Relaxed structures from a DFT study of Tl on Ge's site at the intrinsic stacking fault on (111) in Ge (Fd-3m)

They can include metastable forms, forms that only their symmetry keeps from distorting, and reference structures, such as a clean host or a free molecule. Many lattices were held, and may come from another functional. Learned potentials proposed many of the starting structures, and made any amorphous part.

A periodic cell with the fault and a point defect at one site (191 Ge and 1 Tl atoms, charge -1), relaxed in r2SCAN:
192
Lattice="12.0491 -6.9566 0 0 13.9131 0 0 0 26.2725" pbc="T T T"
Ge 6.016 -3.474 2.43
Ge 10.041 -3.479 2.437
Ge 0 -0.001 2.441
Ge 4.017 0 2.437
Ge 8.033 -0.001 2.444
Ge 2.009 3.477 2.437
Ge 6.034 3.483 2.429
Ge 10.042 3.477 2.437
Ge 0.001 6.946 2.429
Ge 4.017 6.956 2.444
Ge 8.033 6.957 2.437
Ge 2.008 10.434 2.437
Ge 8.023 -4.632 3.241
Ge 4.028 2.325 3.241
Ge 0.001 9.262 3.241
Ge 2.011 -1.161 3.26
Ge 6.024 -1.158 3.263
Ge 10.042 -1.162 3.262
Ge 0.001 2.32 3.26
Ge 8.036 2.32 3.262
Ge 2.009 5.794 3.263
Ge 6.028 5.798 3.263
Ge 10.04 5.796 3.26
Ge 4.015 9.276 3.263
Ge 8.018 -4.63 5.693
Ge 2.007 -1.159 5.717
Ge 6.022 -1.158 5.724
Ge 10.041 -1.164 5.724
Ge 0 2.317 5.717
Ge 4.031 2.327 5.693
Ge 8.036 2.32 5.724
Ge 2.009 5.793 5.724
Ge 6.028 5.798 5.724
Ge 10.042 5.797 5.717
Ge 0 9.258 5.692
Ge 4.013 9.276 5.724
Ge 10.018 -5.784 6.508
Ge 4.013 -2.317 6.547
Ge 8.03 -2.321 6.539
Ge 2.032 1.173 6.508
Ge 6.026 1.163 6.539
Ge 10.045 1.156 6.539
Ge 0.001 4.633 6.547
Ge 4.021 4.636 6.539
Ge 8.037 4.639 6.547
Ge 2.006 8.113 6.539
Ge 6.024 8.119 6.539
Ge 0.001 11.567 6.508
Ge 8.034 -2.325 8.999
Ge 2.012 1.161 8.951
Ge 6.018 1.158 8.999
Ge 10.042 1.163 8.998
Ge -0.001 4.631 9.008
Ge 4.013 4.632 8.999
Ge 8.037 4.64 9.008
Ge 2.005 8.12 8.999
Ge 6.029 8.115 8.999
Ge 10.035 8.118 8.951
Ge -0.001 11.588 8.95
Ge 4.011 11.596 9.008
Ge -0.001 -0.001 9.675
Ge 6.022 -3.478 9.825
Ge 10.039 -3.49 9.827
Ge 4.007 0.007 9.827
Ge 8.033 -0.001 9.814
Ge 2.01 3.466 9.826
Ge 6.027 3.479 9.825
Ge 10.052 3.481 9.826
Ge 0 6.953 9.825
Ge 4.016 6.956 9.814
Ge 8.041 6.964 9.827
Ge 1.997 10.438 9.827
Ge 6.013 -3.472 12.305
Ge 10.002 -3.46 12.31
Tl -0.001 0 12.272
Ge 4.053 0.026 12.31
Ge 8.033 0 12.29
Ge 10.044 3.433 12.309
Ge 2.049 3.497 12.31
Ge 6.038 3.486 12.305
Ge 0 6.943 12.304
Ge 4.016 6.957 12.29
Ge 7.996 6.982 12.31
Ge 2.005 10.392 12.31
Ge 3.999 -2.309 13.114
Ge 8.009 -2.294 13.115
Ge 10.029 1.126 13.116
Ge 6.058 1.166 13.116
Ge 0 4.618 13.113
Ge 8.05 4.647 13.113
Ge 4.039 4.663 13.115
Ge 2.018 8.083 13.116
Ge 5.989 8.122 13.116
Ge 2.11 1.218 13.16
Ge 12.048 4.519 13.16
Ge 9.937 8.174 13.16
Ge 10.011 -5.779 15.611
Ge 4.011 -2.316 15.595
Ge 8.03 -2.315 15.594
Ge 2.038 1.177 15.611
Ge 6.029 1.16 15.594
Ge 10.04 1.155 15.595
Ge 0.001 4.631 15.595
Ge 4.02 4.641 15.594
Ge 8.039 4.641 15.595
Ge 2.011 8.112 15.594
Ge 6.02 8.117 15.595
Ge 0 11.56 15.611
Ge 6.022 -3.475 16.416
Ge 10.038 -3.47 16.434
Ge 0.001 0.001 16.376
Ge 4.026 0.001 16.433
Ge 8.034 0 16.422
Ge 2.014 3.486 16.433
Ge 6.03 3.481 16.416
Ge 10.038 3.471 16.434
Ge 0.001 6.952 16.415
Ge 4.018 6.957 16.422
Ge 8.025 6.957 16.434
Ge 2.013 10.428 16.434
Ge 0 0 18.841
Ge 6.025 -3.479 18.875
Ge 10.041 -3.47 18.885
Ge 4.024 -0.005 18.885
Ge 8.033 0 18.879
Ge 2.009 3.487 18.885
Ge 6.025 3.478 18.875
Ge 10.034 3.474 18.885
Ge 0.001 6.957 18.875
Ge 4.017 6.956 18.879
Ge 8.025 6.952 18.885
Ge 2.016 10.43 18.885
Ge 8.034 -4.638 19.696
Ge 2.004 -1.157 19.686
Ge 6.03 -1.162 19.703
Ge 10.042 -1.154 19.703
Ge 0.001 2.314 19.686
Ge 4.017 2.319 19.695
Ge 8.029 2.316 19.703
Ge 2.009 5.802 19.703
Ge 6.021 5.794 19.703
Ge 10.046 5.8 19.687
Ge 0.001 9.276 19.695
Ge 4.022 9.273 19.703
Ge 2.006 -1.158 22.146
Ge 0.001 2.315 22.146
Ge 10.044 5.798 22.146
Ge 8.033 -4.638 22.155
Ge 6.028 -1.162 22.159
Ge 10.041 -1.157 22.159
Ge 4.017 2.319 22.154
Ge 8.031 2.317 22.159
Ge 2.009 5.8 22.159
Ge 6.022 5.795 22.159
Ge 0.001 9.275 22.154
Ge 4.02 9.273 22.159
Ge 10.043 -5.798 22.972
Ge 4.015 -2.317 22.969
Ge 8.036 -2.32 22.978
Ge 2.009 1.159 22.972
Ge 6.024 1.158 22.978
Ge 10.042 1.161 22.978
Ge 0.001 4.634 22.969
Ge 4.016 4.637 22.978
Ge 8.037 4.639 22.969
Ge 2.01 8.118 22.978
Ge 6.027 8.115 22.979
Ge 0.001 11.595 22.972
Ge 10.042 -5.798 25.432
Ge 4.013 -2.317 25.426
Ge 8.033 -2.32 25.435
Ge 2.009 1.159 25.431
Ge 6.025 1.159 25.435
Ge 10.041 1.159 25.435
Ge 0.001 4.633 25.425
Ge 4.017 4.637 25.435
Ge 8.037 4.64 25.425
Ge 2.009 8.116 25.435
Ge 6.025 8.115 25.436
Ge 0.001 11.594 25.431
Ge 6.02 -3.475 26.247
Ge 6.032 3.481 26.246
Ge 0.001 6.95 26.246
Ge 10.043 -3.479 26.252
Ge 0.002 0 26.254
Ge 4.017 -0.001 26.252
Ge 8.034 0 26.257
Ge 2.009 3.478 26.252
Ge 10.042 3.479 26.252
Ge 4.018 6.956 26.257
Ge 8.035 6.956 26.252
Ge 2.009 10.435 26.252

A periodic cell with the fault and a point defect at one site (191 Ge and 1 Tl atoms, charge -1), relaxed in r2SCAN:
192
Lattice="12.0491 -6.9566 0 0 13.9131 0 0 0 26.2725" pbc="T T T"
Ge 6.013 -3.471 2.426
Ge 10.042 -3.482 2.439
Ge 0.001 -0.001 2.446
Ge 4.015 0.001 2.439
Ge 8.034 0 2.442
Ge 2.009 3.475 2.439
Ge 6.038 3.485 2.425
Ge 10.044 3.479 2.439
Ge 0.001 6.941 2.425
Ge 4.018 6.956 2.442
Ge 8.036 6.957 2.439
Ge 2.007 10.436 2.439
Ge 8.018 -4.629 3.235
Ge 4.034 2.328 3.235
Ge 0.002 9.256 3.235
Ge 2.01 -1.159 3.271
Ge 6.023 -1.157 3.261
Ge 10.042 -1.164 3.261
Ge 0.002 2.318 3.271
Ge 8.038 2.32 3.26
Ge 2.011 5.793 3.26
Ge 6.03 5.799 3.261
Ge 10.043 5.797 3.271
Ge 4.014 9.277 3.261
Ge 8.016 -4.629 5.685
Ge 2.003 -1.157 5.732
Ge 6.022 -1.156 5.722
Ge 10.04 -1.165 5.722
Ge 0 2.312 5.732
Ge 4.033 2.328 5.684
Ge 8.038 2.319 5.721
Ge 2.01 5.792 5.721
Ge 6.028 5.8 5.722
Ge 10.047 5.8 5.732
Ge 0 9.255 5.685
Ge 4.012 9.276 5.722
Ge 10.007 -5.777 6.522
Ge 4.014 -2.317 6.544
Ge 8.027 -2.32 6.537
Ge 2.043 1.179 6.522
Ge 6.028 1.165 6.536
Ge 10.045 1.154 6.536
Ge 0.001 4.633 6.544
Ge 4.024 4.637 6.536
Ge 8.037 4.64 6.544
Ge 2.005 8.111 6.537
Ge 6.022 8.121 6.536
Ge 0.001 11.554 6.522
Ge 8.008 -2.298 8.998
Ge 12.048 -2.337 9.005
Ge 10.031 1.127 8.997
Ge 2.11 1.218 8.955
Ge 6.054 1.168 8.998
Ge 12.047 4.518 8.955
Ge 8.046 4.646 9.005
Ge 4.038 4.659 8.998
Ge 2.013 8.084 8.998
Ge 5.991 8.124 8.997
Ge 9.936 8.174 8.955
Ge 4 11.602 9.005
Ge 10.002 -3.46 9.803
Tl -0.001 0 9.82
Ge 4.052 0.023 9.803
Ge 8.032 -0.001 9.813
Ge 12.048 -0.014 9.812
Ge 10.042 3.434 9.803
Ge 2.046 3.497 9.803
Ge 6.036 3.485 9.812
Ge 4.015 6.956 9.813
Ge 7.995 6.98 9.803
Ge 2.004 10.392 9.803
Ge 6.012 10.441 9.812
Ge 6.022 -3.477 12.292
Ge 10.039 -3.491 12.287
Ge 4.006 0.008 12.287
Ge 8.032 0 12.29
Ge 2.01 3.466 12.287
Ge 6.026 3.48 12.291
Ge 10.052 3.483 12.287
Ge 0 6.954 12.292
Ge 4.016 6.957 12.29
Ge 8.042 6.965 12.287
Ge 1.996 10.44 12.287
Ge -0.001 0 12.418
Ge 4.009 -2.316 13.109
Ge 8.035 -2.322 13.115
Ge 12.048 -2.326 13.109
Ge 6.019 1.156 13.115
Ge 10.039 1.164 13.115
Ge 4.011 4.635 13.115
Ge 8.037 4.64 13.11
Ge 2.007 8.121 13.115
Ge 6.027 8.113 13.115
Ge 2.008 1.16 13.164
Ge 12.047 4.635 13.164
Ge 10.037 8.117 13.164
Ge 10.021 -5.786 15.626
Ge 4.012 -2.317 15.59
Ge 8.031 -2.318 15.593
Ge 2.027 1.171 15.626
Ge 6.025 1.16 15.593
Ge 10.04 1.158 15.593
Ge -0.001 4.633 15.59
Ge 4.017 4.638 15.593
Ge 8.036 4.64 15.59
Ge 2.008 8.115 15.593
Ge 6.023 8.117 15.593
Ge -0.001 11.572 15.626
Ge 6.022 -3.476 16.415
Ge 10.039 -3.469 16.433
Ge 0 0.001 16.411
Ge 4.025 -0.002 16.433
Ge 8.033 0.001 16.416
Ge 2.011 3.488 16.432
Ge 6.028 3.48 16.415
Ge 10.034 3.473 16.433
Ge 0 6.954 16.415
Ge 4.017 6.957 16.416
Ge 8.024 6.954 16.433
Ge 2.015 10.429 16.433
Ge 6.025 -3.478 18.874
Ge 10.041 -3.471 18.885
Ge 0 0 18.867
Ge 4.022 -0.004 18.885
Ge 8.033 0 18.874
Ge 2.007 3.485 18.885
Ge 6.024 3.478 18.874
Ge 10.034 3.475 18.885
Ge 0 6.957 18.874
Ge 4.016 6.956 18.874
Ge 8.027 6.952 18.885
Ge 2.014 10.432 18.885
Ge 8.033 -4.637 19.696
Ge 2.007 -1.158 19.694
Ge 6.03 -1.162 19.701
Ge 10.041 -1.154 19.7
Ge 0 2.317 19.694
Ge 4.017 2.319 19.695
Ge 8.029 2.316 19.701
Ge 2.009 5.803 19.7
Ge 6.02 5.795 19.701
Ge 10.043 5.798 19.694
Ge 0 9.276 19.696
Ge 4.021 9.273 19.701
Ge 8.034 -4.638 22.155
Ge 2.008 -1.158 22.151
Ge 6.029 -1.161 22.157
Ge 10.042 -1.156 22.157
Ge 0.001 2.317 22.151
Ge 4.017 2.319 22.155
Ge 8.031 2.317 22.157
Ge 2.009 5.8 22.157
Ge 6.023 5.796 22.158
Ge 10.044 5.798 22.152
Ge 0.001 9.276 22.155
Ge 4.02 9.274 22.157
Ge 10.043 -5.797 22.975
Ge 4.016 -2.318 22.969
Ge 8.036 -2.319 22.978
Ge 2.009 1.159 22.975
Ge 6.025 1.158 22.978
Ge 10.042 1.162 22.978
Ge 0.002 4.636 22.969
Ge 4.016 4.637 22.978
Ge 8.036 4.639 22.969
Ge 2.01 8.118 22.978
Ge 6.028 8.115 22.978
Ge 0.002 11.595 22.975
Ge 10.043 -5.798 25.434
Ge 4.014 -2.317 25.424
Ge 8.035 -2.32 25.435
Ge 2.009 1.159 25.434
Ge 6.026 1.159 25.435
Ge 10.043 1.16 25.435
Ge 0.002 4.632 25.424
Ge 4.017 4.637 25.435
Ge 8.039 4.64 25.425
Ge 2.01 8.116 25.435
Ge 6.027 8.115 25.436
Ge 0.002 11.595 25.434
Ge 6.02 -3.474 26.244
Ge 6.034 3.482 26.244
Ge 0.002 6.949 26.244
Ge 10.045 -3.479 26.254
Ge 0.002 0 26.258
Ge 4.017 -0.001 26.253
Ge 8.035 0 26.255
Ge 2.009 3.478 26.253
Ge 10.043 3.48 26.254
Ge 4.019 6.957 26.255
Ge 8.036 6.955 26.254
Ge 2.011 10.437 26.254

A periodic cell with the fault and a point defect at one site (191 Ge and 1 Tl atoms, charge -1), relaxed in r2SCAN:
192
Lattice="12.0491 -6.9566 0 0 13.9131 0 0 0 26.2725" pbc="T T T"
Ge 10.026 -3.471 2.414
Ge 0 0 2.439
Ge 4.015 0 2.439
Ge 8.031 0.001 2.443
Ge 2.008 3.477 2.438
Ge 6.038 3.486 2.414
Ge 10.042 3.478 2.443
Ge -0.001 6.954 2.443
Ge 4.017 6.954 2.443
Ge 8.034 6.958 2.443
Ge 2.008 10.418 2.414
Ge 6.022 10.435 2.442
Ge 12.026 -4.625 3.231
Ge 4.038 2.331 3.232
Ge 2.008 12.727 3.231
Ge 8.033 -4.635 3.261
Ge 6.023 -1.159 3.265
Ge 10.039 -1.161 3.26
Ge 8.033 2.322 3.26
Ge 2.008 5.795 3.265
Ge 6.027 5.795 3.26
Ge 10.042 5.798 3.265
Ge 0.003 9.274 3.261
Ge 4.014 9.274 3.26
Ge 8.039 -4.64 5.723
Ge 12.043 -4.634 5.678
Ge 6.025 -1.159 5.727
Ge 10.046 -1.164 5.723
Ge 4.022 2.322 5.678
Ge 8.026 2.317 5.723
Ge 2.008 5.798 5.727
Ge 6.019 5.793 5.723
Ge 10.04 5.797 5.727
Ge 0.001 9.282 5.723
Ge 4.015 9.283 5.723
Ge 2.008 12.747 5.678
Ge 2.008 1.16 6.401
Ge 10.049 -5.796 6.546
Ge 4.013 -2.311 6.546
Ge 8.036 -2.32 6.544
Ge 6.017 1.16 6.546
Ge 10.041 1.16 6.534
Ge 0.005 4.631 6.546
Ge 4.013 4.631 6.546
Ge 8.03 4.636 6.544
Ge 2.009 8.12 6.544
Ge 6.025 8.116 6.533
Ge 0.005 11.601 6.546
Ge 4.05 -2.338 9.011
Ge 8.044 -2.324 9.005
Ge 6.059 1.139 9.011
Tl 2.008 1.16 8.986
Ge 10.041 1.159 8.992
Ge 8.02 4.631 9.006
Ge 12.013 4.618 9.011
Ge 0 4.677 9.011
Ge 4.015 4.679 9.01
Ge 2.008 8.129 9.005
Ge 6.024 8.116 8.992
Ge 10.006 8.095 9.011
Ge 10.055 -3.487 9.815
Ge 8.065 -0.005 9.812
Ge 12.04 0.03 9.812
Ge 6.01 3.47 9.815
Ge 10.02 3.454 9.812
Ge 4.028 6.987 9.812
Ge 8.001 6.951 9.812
Ge 6.045 10.412 9.812
Ge 2.008 10.452 9.815
Ge 4.119 -0.059 9.86
Ge 2.008 3.597 9.859
Ge 11.947 6.898 9.859
Ge 6.027 -3.48 12.291
Ge 10.046 -3.479 12.295
Ge 4.048 -0.016 12.312
Ge 8.038 0.002 12.292
Ge 2.01 3.515 12.312
Ge 6.023 3.478 12.296
Ge 10.042 3.476 12.292
Ge 12.02 6.94 12.312
Ge 0 6.96 12.291
Ge 4.02 6.961 12.292
Ge 8.031 6.958 12.292
Ge 2.01 10.44 12.295
Ge 8.034 -2.319 13.117
Ge 12.044 -2.311 13.137
Ge 2.009 1.161 13.079
Ge 6.034 1.162 13.137
Ge 10.042 1.16 13.121
Ge 4.023 4.646 13.137
Ge 8.033 4.638 13.117
Ge 12.047 4.63 13.137
Ge 2.009 8.118 13.117
Ge 6.025 8.117 13.121
Ge 10.033 8.118 13.137
Ge 4.02 11.587 13.136
Ge 10.036 -5.792 15.607
Ge 8.033 -2.317 15.595
Ge 12.044 -2.314 15.607
Ge 2.009 1.161 15.563
Ge 6.032 1.164 15.607
Ge 10.042 1.16 15.596
Ge 4.024 4.642 15.607
Ge 8.035 4.639 15.595
Ge 2.009 8.116 15.595
Ge 6.026 8.117 15.596
Ge 0.001 11.587 15.607
Ge 4.017 11.588 15.607
Ge 6.029 -3.479 16.423
Ge 10.038 -3.474 16.429
Ge 0.005 0.003 16.41
Ge 4.014 0.004 16.41
Ge 8.037 0 16.424
Ge 2.01 3.476 16.41
Ge 6.031 3.482 16.429
Ge 10.041 3.477 16.424
Ge 0.001 6.961 16.423
Ge 4.019 6.961 16.423
Ge 8.032 6.957 16.424
Ge 2.01 10.431 16.429
Ge 6.026 -3.479 18.878
Ge 10.04 -3.478 18.883
Ge 0.003 0.001 18.867
Ge 4.013 0.002 18.867
Ge 8.034 -0.001 18.878
Ge 2.008 3.475 18.867
Ge 6.026 3.479 18.882
Ge 10.039 3.477 18.878
Ge 0 6.958 18.878
Ge 4.016 6.958 18.878
Ge 8.031 6.956 18.878
Ge 2.008 10.433 18.883
Ge 8.033 -4.638 19.699
Ge 2.009 -1.158 19.694
Ge 6.022 -1.157 19.689
Ge 10.042 -1.158 19.699
Ge 0.002 2.318 19.694
Ge 4.016 2.318 19.694
Ge 8.034 2.318 19.7
Ge 2.009 5.794 19.689
Ge 6.024 5.799 19.7
Ge 10.044 5.799 19.689
Ge -0.001 9.276 19.7
Ge 4.018 9.276 19.699
Ge 6.02 -1.158 22.146
Ge 2.008 5.792 22.146
Ge 10.044 5.799 22.146
Ge 8.032 -4.638 22.157
Ge 2.008 -1.159 22.153
Ge 10.04 -1.159 22.157
Ge 0 2.318 22.153
Ge 4.015 2.318 22.153
Ge 8.033 2.318 22.157
Ge 6.024 5.797 22.157
Ge -0.001 9.274 22.157
Ge 4.016 9.274 22.156
Ge 10.041 -5.798 22.973
Ge 4.017 -2.319 22.973
Ge 8.027 -2.316 22.968
Ge 2.008 1.159 22.977
Ge 6.024 1.159 22.973
Ge 10.041 1.159 22.979
Ge 0.001 4.637 22.973
Ge 4.016 4.638 22.973
Ge 8.038 4.641 22.968
Ge 2.008 8.109 22.968
Ge 6.025 8.116 22.978
Ge 0 11.595 22.973
Ge 10.04 -5.798 25.43
Ge 8.024 -2.315 25.423
Ge 12.048 -2.32 25.43
Ge 2.007 1.159 25.436
Ge 6.024 1.159 25.43
Ge 10.04 1.159 25.437
Ge 4.016 4.637 25.43
Ge 8.04 4.642 25.424
Ge 2.008 8.106 25.423
Ge 6.024 8.115 25.436
Ge -0.001 11.593 25.43
Ge 4.015 11.593 25.43
Ge 10.031 -3.473 26.235
Ge 6.034 3.483 26.235
Ge 2.008 10.423 26.235
Ge 6.023 -3.478 26.255
Ge 4.018 -0.002 26.253
Ge 8.031 0 26.255
Ge 2.008 3.48 26.253
Ge 10.042 3.479 26.256
Ge 0 6.954 26.255
Ge 4.016 6.954 26.255
Ge 8.034 6.957 26.255
Ge 12.047 6.955 26.254

A periodic cell with the fault and a point defect at one site (191 Ge and 1 Tl atoms, charge -1), relaxed in r2SCAN:
192
Lattice="12.0491 -6.9566 0 0 13.9131 0 0 0 26.2725" pbc="T T T"
Ge 6.036 -3.484 2.445
Tl 0 0 2.436
Ge 8.033 0 2.441
Ge 6.013 3.472 2.445
Ge 0 6.969 2.445
Ge 4.017 6.957 2.441
Ge 10.041 -3.439 2.455
Ge 4.051 -0.021 2.455
Ge 2.008 3.519 2.455
Ge 10.006 3.459 2.455
Ge 7.999 6.936 2.455
Ge 2.042 10.416 2.455
Ge 8.046 -4.645 3.253
Ge 2.109 -1.217 3.3
Ge 6.055 -1.167 3.255
Ge 10.034 -1.13 3.254
Ge 4.004 2.312 3.253
Ge 8.011 2.298 3.254
Ge 0.001 2.435 3.299
Ge 9.942 5.74 3.299
Ge 2.017 5.827 3.255
Ge 5.996 5.789 3.254
Ge 0 9.29 3.253
Ge 4.038 9.255 3.254
Ge 8.036 -4.639 5.715
Ge 2.042 -1.179 5.736
Ge 6.027 -1.164 5.719
Ge 10.044 -1.154 5.718
Ge 4.013 2.318 5.716
Ge 8.027 2.32 5.719
Ge 0 2.359 5.736
Ge 2.005 5.803 5.719
Ge 6.022 5.793 5.718
Ge 10.007 5.778 5.735
Ge 0 9.279 5.715
Ge 4.022 9.277 5.718
Ge 10.047 -5.8 6.525
Ge 8.037 -2.318 6.535
Ge 2.003 1.157 6.525
Ge 6.022 1.157 6.536
Ge 10.039 1.164 6.535
Ge 4.013 4.638 6.535
Ge 2.01 8.121 6.535
Ge 6.027 8.113 6.535
Ge 0 11.601 6.525
Ge 4.034 -2.328 6.57
Ge 8.016 4.629 6.569
Ge 0.001 4.658 6.57
Ge 10.04 -5.796 8.984
Ge 4.032 -2.328 9.016
Ge 8.035 -2.319 8.994
Ge 2.007 1.16 8.984
Ge 6.02 1.158 8.994
Ge 10.039 1.164 8.994
Ge 4.012 4.637 8.994
Ge 8.015 4.629 9.016
Ge 12.048 4.638 8.984
Ge -0.001 4.657 9.016
Ge 2.008 8.12 8.994
Ge 6.026 8.114 8.994
Ge 6.036 -3.484 9.832
Ge 10.043 -3.478 9.817
Ge 0 0.001 9.811
Ge 4.014 -0.001 9.817
Ge 8.032 0.001 9.816
Ge 2.005 3.479 9.817
Ge 6.012 3.472 9.832
Ge 10.04 3.482 9.817
Ge -0.001 6.972 9.832
Ge 4.016 6.958 9.816
Ge 8.034 6.956 9.817
Ge 2.009 10.438 9.817
Ge 6.031 -3.48 12.303
Ge 10.041 -3.477 12.292
Ge 0 0.002 12.288
Ge 4.016 0.003 12.292
Ge 8.033 0.002 12.292
Ge 2.009 3.479 12.292
Ge 6.019 3.477 12.303
Ge 10.043 3.48 12.292
Ge 0 6.965 12.303
Ge 4.017 6.958 12.292
Ge 8.034 6.96 12.292
Ge 2.007 10.437 12.292
Ge 10.041 -5.796 13.12
Ge 4.016 -2.318 13.115
Ge 8.035 -2.316 13.124
Ge 2.007 1.16 13.12
Ge 6.024 1.157 13.124
Ge 10.037 1.163 13.125
Ge -0.001 4.639 13.115
Ge 4.012 4.64 13.124
Ge 8.032 4.639 13.115
Ge 2.01 8.119 13.124
Ge 6.024 8.114 13.124
Ge -0.001 11.597 13.12
Ge 10.041 -5.796 15.596
Ge 4.014 -2.316 15.588
Ge 8.034 -2.316 15.598
Ge 2.008 1.161 15.596
Ge 6.025 1.16 15.598
Ge 10.04 1.161 15.598
Ge 0 4.636 15.588
Ge 4.016 4.641 15.598
Ge 8.036 4.641 15.588
Ge 2.01 8.118 15.598
Ge 6.024 8.116 15.598
Ge 0 11.596 15.596
Ge 6.021 -3.473 16.412
Ge 10.043 -3.476 16.418
Ge 0.001 0.002 16.421
Ge 4.017 0.001 16.418
Ge 8.034 0.002 16.423
Ge 2.008 3.481 16.418
Ge 6.03 3.483 16.412
Ge 10.041 3.482 16.418
Ge 0.001 6.954 16.412
Ge 4.017 6.959 16.423
Ge 8.034 6.958 16.418
Ge 2.01 10.438 16.418
Ge 6.016 -3.472 18.865
Ge 10.04 -3.477 18.874
Ge 0 0.001 18.878
Ge 4.016 0.002 18.874
Ge 8.032 0.001 18.88
Ge 2.008 3.479 18.874
Ge 6.032 3.484 18.866
Ge 10.041 3.479 18.874
Ge 0 6.948 18.866
Ge 4.016 6.958 18.879
Ge 8.032 6.958 18.873
Ge 2.008 10.435 18.874
Ge 8.023 -4.63 19.677
Ge 2.01 -1.159 19.696
Ge 6.023 -1.157 19.697
Ge 10.041 -1.159 19.697
Ge 0 2.322 19.696
Ge 4.027 2.326 19.677
Ge 8.034 2.321 19.697
Ge 2.008 5.797 19.697
Ge 6.026 5.799 19.697
Ge 10.04 5.798 19.696
Ge 0 9.265 19.677
Ge 4.015 9.278 19.697
Ge 8.018 -4.629 22.128
Ge 4.03 2.328 22.129
Ge 0 9.259 22.129
Ge 2.007 -1.158 22.154
Ge 6.023 -1.157 22.157
Ge 10.04 -1.161 22.157
Ge 0 2.318 22.154
Ge 8.034 2.32 22.158
Ge 2.009 5.796 22.158
Ge 6.026 5.799 22.157
Ge 10.042 5.798 22.154
Ge 4.014 9.276 22.157
Ge 10.018 -5.783 22.946
Ge 2.032 1.174 22.947
Ge 0 11.568 22.946
Ge 4.015 -2.317 22.978
Ge 8.031 -2.319 22.975
Ge 6.025 1.163 22.975
Ge 10.043 1.159 22.975
Ge 0 4.637 22.978
Ge 4.019 4.637 22.975
Ge 8.035 4.64 22.978
Ge 2.007 8.116 22.975
Ge 6.025 8.119 22.975
Ge 10.037 -5.795 25.391
Ge 4.016 -2.319 25.439
Ge 8.039 -2.323 25.437
Ge 2.012 1.162 25.392
Ge 6.017 1.156 25.438
Ge 10.04 1.167 25.437
Ge 0 4.638 25.439
Ge 4.01 4.634 25.437
Ge 8.033 4.638 25.439
Ge 2.008 8.124 25.437
Ge 6.031 8.113 25.437
Ge 0 11.589 25.392
Ge 0 0 26.121
Ge 6.028 -3.479 26.255
Ge 10.046 -3.486 26.26
Ge 4.007 0 26.261
Ge 8.033 0 26.251
Ge 2.004 3.471 26.26
Ge 6.022 3.478 26.256
Ge 10.046 3.487 26.26
Ge 0 6.96 26.255
Ge 4.017 6.957 26.251
Ge 8.043 6.957 26.26
Ge 2.004 10.444 26.261
